Relaxed structures from a DFT study of one Ca atom on free-standing monolayer 1H-WSe2 with two Se vacancies, one in each face and as close as they can be

They can include metastable forms and reference structures, such as a clean host or a free molecule. Learned potentials proposed many of the starting structures, and made any amorphous part.

A slab (CaSe52W27), relaxed in r2SCAN+rVV10:
80
Lattice="14.8463 8.5715 0 -14.8463 8.5715 0 0 0 17" pbc="T T F"
Se -4.92 2.84 6.405
Se -1.601 2.813 6.366
Se 1.593 2.805 6.369
Se 4.915 2.838 6.406
Se -6.606 5.713 6.404
Se -3.299 5.698 6.397
Se -0.001 5.731 6.381
Se 3.295 5.695 6.398
Se 6.604 5.712 6.405
Se -11.728 8.576 6.411
Se -8.314 8.577 6.406
Se -4.971 8.573 6.404
Se -1.661 8.575 6.392
Se 1.659 8.573 6.393
Se 4.969 8.57 6.404
Se 8.311 8.577 6.407
Se 11.723 8.581 6.411
Se -6.612 11.427 6.403
Se -3.294 11.442 6.393
Se -0.001 11.424 6.378
Se 3.293 11.438 6.393
Se 6.61 11.425 6.402
Se -4.925 14.297 6.391
Se -1.609 14.327 6.364
Se 1.614 14.32 6.36
Se 4.927 14.294 6.388
W -1.315 0.973 8.032
W 1.302 0.958 8.034
W -0.004 3.823 8.048
W -1.621 12.399 8.042
W 1.622 12.397 8.042
W -3.235 15.225 8.039
W 3.237 15.217 8.039
W 0.013 15.4 7.975
W -6.585 3.804 8.066
W -3.265 3.785 8.059
W 3.259 3.781 8.059
W 6.581 3.803 8.066
W -8.276 6.668 8.062
W -4.949 6.662 8.064
W -1.651 6.667 8.056
W 1.648 6.666 8.056
W 4.947 6.659 8.064
W 8.274 6.668 8.063
W -9.99 9.516 8.062
W -6.634 9.52 8.065
W -3.308 9.534 8.059
W -0.001 9.525 8.053
W 3.306 9.532 8.059
W 6.631 9.519 8.066
W 9.986 9.519 8.063
W -4.945 12.392 8.058
W 4.945 12.39 8.058
Se -4.917 2.844 9.722
Se -1.577 2.804 9.732
Se 1.568 2.797 9.73
Se 4.912 2.841 9.722
Se -6.607 5.715 9.724
Se -3.292 5.699 9.723
Se -0.002 5.726 9.723
Se 3.287 5.695 9.723
Se 6.605 5.714 9.724
Se -11.765 8.571 9.691
Se -8.314 8.574 9.722
Se -4.965 8.575 9.721
Se -1.657 8.575 9.718
Se 1.654 8.574 9.719
Se 4.963 8.573 9.722
Se 8.31 8.574 9.723
Se 11.76 8.577 9.693
Se -6.605 11.43 9.724
Se -0.001 11.429 9.714
Se 3.283 11.448 9.714
Se 6.603 11.429 9.724
Se -3.284 11.451 9.714
Se -4.91 14.3 9.716
Se 4.912 14.297 9.716
Se -1.566 14.36 9.69
Se 1.572 14.354 9.693
Ca -0.016 16.927 10.64

A slab (CaSe52W27), relaxed in r2SCAN+rVV10:
80
Lattice="14.8463 8.5715 0 -14.8463 8.5715 0 0 0 17" pbc="T T F"
Se 1.549 2.736 6.411
Se -4.947 2.884 6.388
Se -1.642 2.871 6.35
Se 4.905 2.857 6.413
Se -9.889 5.73 6.387
Se -6.597 5.748 6.399
Se -3.3 5.742 6.398
Se -0.005 5.738 6.386
Se 3.274 5.681 6.409
Se 6.598 5.728 6.41
Se 9.934 5.761 6.402
Se -11.666 8.572 6.387
Se -8.287 8.603 6.405
Se -4.952 8.617 6.409
Se -1.652 8.611 6.403
Se 1.651 8.591 6.405
Se 4.952 8.574 6.408
Se 8.283 8.597 6.401
Se 11.654 8.623 6.391
Se 6.602 11.441 6.399
Se -6.601 11.462 6.411
Se -3.267 11.5 6.41
Se 0.002 11.471 6.403
Se 3.296 11.452 6.398
Se 1.646 14.342 6.359
Se -1.55 14.43 6.411
W -1.436 0.999 7.987
W -3.296 3.818 8.05
W -0.059 3.822 8.043
W 11.602 6.741 8.046
W -13.46 9.275 8.045
W 0.188 15.479 8.022
W -6.595 3.835 8.06
W 3.235 3.761 8.064
W 6.579 3.821 8.072
W -8.257 6.691 8.062
W -4.946 6.7 8.065
W -1.646 6.693 8.061
W 1.639 6.673 8.064
W 4.933 6.662 8.07
W 8.27 6.693 8.065
W -9.969 9.524 8.064
W 3.303 9.546 8.067
W 6.616 9.535 8.065
W -6.618 9.553 8.07
W -3.293 9.578 8.07
W 0.003 9.557 8.067
W 9.947 9.567 8.051
W -4.933 12.429 8.069
W 1.65 12.427 8.06
W 4.951 12.402 8.06
W -1.605 12.466 8.066
W 3.29 15.236 8.05
Se 1.519 2.709 9.694
Se -1.626 2.821 9.718
Se -4.942 2.884 9.721
Se 4.903 2.854 9.724
Se -9.896 5.732 9.726
Se -6.599 5.744 9.725
Se -3.295 5.73 9.721
Se -0.008 5.723 9.724
Se 3.27 5.683 9.725
Se 6.601 5.732 9.728
Se 9.944 5.771 9.719
Se -11.691 8.554 9.722
Se -8.29 8.597 9.726
Se -4.951 8.612 9.727
Se -1.65 8.604 9.729
Se 1.652 8.588 9.727
Se 4.954 8.578 9.725
Se 8.291 8.601 9.721
Se 11.695 8.644 9.685
Se 6.603 11.445 9.724
Se -6.599 11.462 9.73
Se -3.268 11.501 9.728
Se 0.009 11.471 9.727
Se 3.297 11.458 9.727
Se 1.639 14.369 9.737
Se -1.528 14.458 9.701
Ca 14.632 8.599 10.65

A slab (CaSe52W27), relaxed in r2SCAN+rVV10:
80
Lattice="14.8463 8.5715 0 -14.8463 8.5715 0 0 0 17" pbc="T T F"
Se 3.244 5.896 6.745
Se -3.256 5.963 6.734
Se -8.141 8.436 6.746
Se 8.158 8.423 6.742
Se -3.492 11.397 6.742
Se 3.528 11.354 6.737
Se 1.535 3.011 6.804
Se -1.6 3.087 6.793
Se -6.469 5.632 6.828
Se 6.475 5.61 6.832
Se -0.005 5.938 6.824
Se -11.512 8.391 6.819
Se 11.569 8.435 6.838
Se -4.967 8.601 6.838
Se 4.98 8.556 6.84
Se 1.645 8.73 6.827
Se -1.629 8.757 6.825
Se -6.761 11.372 6.83
Se 6.774 11.355 6.827
Se -5.126 14.178 6.783
Se 1.859 14.238 6.807
Se 5.146 14.163 6.805
Se -1.794 14.298 6.826
Se -4.733 2.746 6.92
Se 4.705 2.721 6.926
Se 0.014 11.665 6.918
W 2.735 1.595 8.499
W -2.808 1.712 8.5
W -6.45 3.741 8.5
W 6.438 3.72 8.5
W -0.017 4.061 8.5
W -3.171 4.24 8.5
W 3.126 4.151 8.5
W -8.106 6.585 8.5
W 8.127 6.571 8.5
W -4.898 6.706 8.5
W 4.896 6.66 8.5
W 1.662 6.844 8.5
W -1.663 6.874 8.5
Ca 14.435 8.345 8.501
W -9.713 9.206 8.5
W 9.708 9.208 8.5
W -6.649 9.479 8.5
W 6.664 9.456 8.5
W -3.34 9.594 8.5
W 3.361 9.557 8.5
W 0.012 9.685 8.5
W -5.1 12.31 8.5
W -2.024 12.332 8.5
W 2.073 12.29 8.5
W 5.121 12.276 8.5
W 0.047 13.851 8.499
W -3.549 15.082 8.499
W 3.539 15.078 8.499
Se -4.733 2.746 10.08
Se 4.705 2.721 10.074
Se 0.014 11.665 10.082
Se 1.535 3.011 10.195
Se -1.6 3.087 10.206
Se -6.47 5.632 10.172
Se 6.475 5.61 10.168
Se -0.005 5.937 10.176
Se -11.513 8.391 10.179
Se 11.569 8.434 10.161
Se -4.967 8.601 10.162
Se 4.98 8.556 10.16
Se 1.645 8.731 10.173
Se -1.628 8.757 10.175
Se -6.761 11.372 10.17
Se 6.774 11.355 10.172
Se -5.125 14.178 10.216
Se 1.859 14.239 10.191
Se 5.145 14.163 10.195
Se -1.794 14.299 10.172
Se 3.244 5.896 10.254
Se -3.256 5.962 10.266
Se -8.142 8.436 10.253
Se 8.159 8.423 10.258
Se -3.492 11.397 10.258
Se 3.527 11.354 10.263

A slab (CaSe52W27), relaxed in r2SCAN+rVV10:
80
Lattice="14.8463 8.5715 0 -14.8463 8.5715 0 0 0 17" pbc="T T F"
Se -3.252 5.849 6.74
Se 3.254 5.849 6.74
Se -8.056 8.403 6.732
Se 8.058 8.403 6.732
Se -1.551 2.934 6.84
Se 1.553 2.934 6.84
Se -6.484 5.588 6.83
Se 6.486 5.588 6.83
Se 0.001 5.894 6.764
Se -11.415 8.421 6.791
Se 11.418 8.421 6.791
Se -4.904 8.565 6.839
Se 4.906 8.565 6.839
Se -1.634 8.659 6.822
Se 1.637 8.659 6.822
Se -6.661 11.363 6.829
Se -3.336 11.429 6.818
Se 3.338 11.429 6.818
Se 6.663 11.364 6.829
Se -1.69 14.273 6.772
Se 1.692 14.273 6.772
Se -10.053 11.279 6.919
Se 10.055 11.279 6.919
Se 0.001 11.489 6.859
Se -5.034 14.212 6.863
Se 5.036 14.213 6.863
Ca 0.001 0.862 8.497
W -3.169 4.125 8.5
W 0.001 4.123 8.499
W 3.171 4.125 8.5
W -8.093 6.576 8.5
W -4.883 6.647 8.5
W 4.885 6.647 8.5
W 8.095 6.576 8.5
W -1.634 6.768 8.5
W 1.636 6.768 8.5
W -9.591 9.164 8.5
W 9.593 9.164 8.5
W -6.576 9.458 8.5
W 6.578 9.458 8.5
W -3.282 9.553 8.5
W 0.001 9.586 8.5
W 3.285 9.553 8.5
W -11.925 10.157 8.499
W 11.927 10.158 8.499
W -8.326 12.272 8.5
W -5.012 12.303 8.5
W 5.014 12.303 8.5
W 8.328 12.272 8.5
W -1.722 12.406 8.5
W 1.724 12.406 8.5
W 0.001 14.893 8.501
W -3.313 15.133 8.5
W 3.315 15.133 8.5
Se -10.054 11.279 10.08
Se 10.056 11.279 10.08
Se 0.001 11.489 10.141
Se -5.034 14.213 10.137
Se 5.036 14.213 10.137
Se -1.55 2.933 10.159
Se 1.552 2.933 10.159
Se -6.484 5.588 10.17
Se 6.486 5.588 10.17
Se 0.001 5.893 10.235
Se -11.416 8.422 10.209
Se 11.419 8.422 10.209
Se -4.904 8.565 10.161
Se 4.906 8.565 10.161
Se -1.634 8.659 10.178
Se 1.636 8.659 10.178
Se -6.662 11.363 10.171
Se -3.336 11.428 10.182
Se 3.338 11.428 10.182
Se 6.664 11.363 10.171
Se -1.69 14.272 10.229
Se 1.692 14.273 10.229
Se -3.252 5.849 10.259
Se 3.254 5.849 10.259
Se -8.056 8.403 10.268
Se 8.058 8.403 10.268

A slab (CaSe52W27), relaxed in r2SCAN+rVV10:
80
Lattice="14.8463 8.5715 0 -14.8463 8.5715 0 0 0 17" pbc="T T F"
Se -3.253 5.963 6.732
Se 8.15 8.463 6.741
Se 3.536 11.346 6.732
Se -3.443 11.4 6.741
Se 1.636 2.898 6.771
Se -1.589 3.043 6.791
Se 9.738 5.624 6.764
Se -6.515 5.69 6.829
Se 3.276 5.745 6.818
Se 6.525 5.657 6.822
Se 11.525 8.447 6.841
Se -11.52 8.541 6.771
Se -8.234 8.538 6.818
Se 4.972 8.536 6.839
Se -4.969 8.611 6.839
Se -1.601 8.731 6.83
Se 1.67 8.658 6.829
Se -6.686 11.396 6.822
Se 6.76 11.393 6.83
Se 1.84 14.246 6.791
Se -1.769 14.332 6.841
Se -4.746 2.795 6.919
Se 4.892 2.825 6.859
Se -9.796 5.675 6.863
Se 0.016 5.824 6.863
Se 0.046 11.638 6.919
W 1.944 1.124 8.501
W -2.838 1.734 8.5
W -6.469 3.794 8.5
W 6.54 3.777 8.5
W 0.079 3.874 8.5
W 3.236 3.859 8.5
W -3.146 4.253 8.5
W 11.271 6.509 8.5
W -8.153 6.649 8.5
W 4.926 6.637 8.5
W 8.163 6.602 8.5
W -11.454 6.705 8.5
W -4.907 6.717 8.5
W -1.653 6.844 8.5
W 1.681 6.76 8.5
Ca 14.095 8.14 8.5
W 9.684 9.254 8.5
W -9.887 9.447 8.5
W -6.636 9.521 8.5
W 3.362 9.537 8.5
W 6.643 9.477 8.5
W -3.319 9.589 8.5
W 0.05 9.646 8.5
W -5.048 12.342 8.5
W -1.991 12.334 8.5
W 2.109 12.295 8.5
W 5.099 12.292 8.5
W 0.082 13.82 8.5
Se -4.745 2.795 10.081
Se 4.892 2.826 10.141
Se -9.796 5.675 10.137
Se 0.016 5.824 10.137
Se 0.046 11.638 10.08
Se 1.636 2.898 10.229
Se -1.589 3.043 10.209
Se 9.738 5.624 10.236
Se -6.515 5.69 10.171
Se 3.276 5.745 10.182
Se 6.525 5.657 10.178
Se 11.525 8.447 10.16
Se -11.52 8.541 10.229
Se -8.234 8.538 10.182
Se 4.972 8.536 10.161
Se -4.97 8.611 10.161
Se -1.601 8.731 10.17
Se 1.67 8.658 10.171
Se -6.686 11.396 10.178
Se 6.76 11.393 10.171
Se 1.84 14.246 10.209
Se -1.769 14.331 10.16
Se -3.253 5.963 10.268
Se 8.15 8.463 10.26
Se 3.536 11.346 10.268
Se -3.443 11.4 10.26
